Relaxed structures: CsIF

In CsIF, every Cs atom was replaced by Na, K or Rb. Each began in the structure of CsIF, and the atoms and the lattice relaxed within its symmetry.

CsIF (I4/mmm), relaxed in r2SCAN+SOC (our DFT code):
{"group": "I4/mmm", "cell": {"a": 4.391, "c": 21.455}, "sites": [["Cs", "4e", 0, 0, 0.1771], ["F", "4e", 0, 0, 0.3128], ["I", "4e", 0, 0, 0.4355]]}

CsIF (I4/mmm), relaxed in LDA (SIESTA):
{"group": "I4/mmm", "cell": {"a": 4.195, "c": 20.833}, "sites": [["Cs", "4e", 0, 0, 0.1765], ["F", "4e", 0, 0, 0.3118], ["I", "4e", 0, 0, 0.4335]]}

NaIF (I4/mmm), unstable to distortion according to a learned potential, relaxed in PBEsol (our DFT code):
{"group": "I4/mmm", "cell": {"a": 3.8, "c": 19.583}, "sites": [["F", "4e", 0, 0, 0.3002], ["I", "4e", 0, 0, 0.4303], ["Na", "4e", 0, 0, 0.188]]}

NaIF (I4/mmm), unstable to distortion according to a learned potential, relaxed in r2SCAN (our DFT code):
{"group": "I4/mmm", "cell": {"a": 3.821, "c": 19.833}, "sites": [["F", "4e", 0, 0, 0.2996], ["I", "4e", 0, 0, 0.4312], ["Na", "4e", 0, 0, 0.1898]]}

NaIF (I4/mmm), unstable to distortion according to a learned potential, relaxed in r2SCAN+SOC (our DFT code):
{"group": "I4/mmm", "cell": {"a": 3.811, "c": 19.923}, "sites": [["F", "4e", 0, 0, 0.2996], ["I", "4e", 0, 0, 0.4311], ["Na", "4e", 0, 0, 0.1902]]}

KIF (I4/mmm), unstable to distortion according to a learned potential, relaxed in HSE06 (our DFT code):
{"group": "I4/mmm", "cell": {"a": 4.069, "c": 20.704}, "sites": [["F", "4e", 0, 0, 0.3073], ["I", "4e", 0, 0, 0.4346], ["K", "4e", 0, 0, 0.1829]]}

KIF (I4/mmm), unstable to distortion according to a learned potential, relaxed in PBEsol (our DFT code):
{"group": "I4/mmm", "cell": {"a": 4.009, "c": 20.312}, "sites": [["F", "4e", 0, 0, 0.3065], ["I", "4e", 0, 0, 0.4326], ["K", "4e", 0, 0, 0.1806]]}

KIF (I4/mmm), unstable to distortion according to a learned potential, relaxed in r2SCAN+SOC (our DFT code):
{"group": "I4/mmm", "cell": {"a": 4.024, "c": 20.663}, "sites": [["F", "4e", 0, 0, 0.3061], ["I", "4e", 0, 0, 0.4334], ["K", "4e", 0, 0, 0.1821]]}

KIF (I4/mmm), unstable to distortion according to a learned potential, relaxed in LDA (SIESTA):
{"group": "I4/mmm", "cell": {"a": 3.87, "c": 20.098}, "sites": [["F", "4e", 0, 0, 0.3056], ["I", "4e", 0, 0, 0.4314], ["K", "4e", 0, 0, 0.1812]]}

RbIF (I4/mmm), relaxed in LDA (SIESTA):
{"group": "I4/mmm", "cell": {"a": 4.007, "c": 20.457}, "sites": [["F", "4e", 0, 0, 0.3085], ["I", "4e", 0, 0, 0.4324], ["Rb", "4e", 0, 0, 0.1787]]}

RbIF (I4/mmm), held on the lattice of CsIF, relaxed in HSE06 (our DFT code):
{"group": "I4/mmm", "cell": {"a": 4.461, "c": 21.325}, "sites": [["F", "4e", 0, 0, 0.3103], ["I", "4e", 0, 0, 0.4359], ["Rb", "4e", 0, 0, 0.181]]}

RbIF (I4/mmm), held on the lattice of CsIF, relaxed in r2SCAN+SOC (our DFT code):
{"group": "I4/mmm", "cell": {"a": 4.393, "c": 21.452}, "sites": [["F", "4e", 0, 0, 0.3098], ["I", "4e", 0, 0, 0.435], ["Rb", "4e", 0, 0, 0.1805]]}

RbIF (I4/mmm), held on the lattice of CsIF, relaxed in LDA (SIESTA):
{"group": "I4/mmm", "cell": {"a": 4.194, "c": 20.831}, "sites": [["F", "4e", 0, 0, 0.3095], ["I", "4e", 0, 0, 0.4327], ["Rb", "4e", 0, 0, 0.1792]]}
